Relaxed structures from a DFT study of gaseous TaFCl3; name: trichlorofluorotantalum

They can include metastable forms and fragments. An ion may have rearranged or come apart. Learned potentials proposed many of the starting structures.

The neutral form of TaFCl3 (3 Cl, 1 F and 1 Ta atoms, doublet), relaxed in ωB97X-D3(BJ):
5
pbc="F F F"
Ta 0.011 0.083 -0.055
F -0.509 1.543 -1.09
Cl -0.937 0.606 1.951
Cl 2.106 -0.582 0.564
Cl -0.671 -1.65 -1.37

The cation of TaFCl3 (3 Cl, 1 F and 1 Ta atoms, charge +1, singlet), relaxed in ωB97X-D3(BJ):
5
pbc="F F F"
Ta 0.032 -0.011 -0.072
F 0.738 -0.262 -1.721
Cl 0.404 -1.79 1.17
Cl 0.963 1.747 0.869
Cl -2.137 0.317 -0.245

The anion of TaFCl3 (3 Cl, 1 F and 1 Ta atoms, charge -1, singlet), relaxed in ωB97X-D3(BJ):
5
pbc="F F F"
Ta -0.071 0.035 -0.03
F -1.653 0.831 -0.706
Cl -0.532 0.976 2.089
Cl 1.887 -0.989 0.822
Cl 0.369 -0.852 -2.175
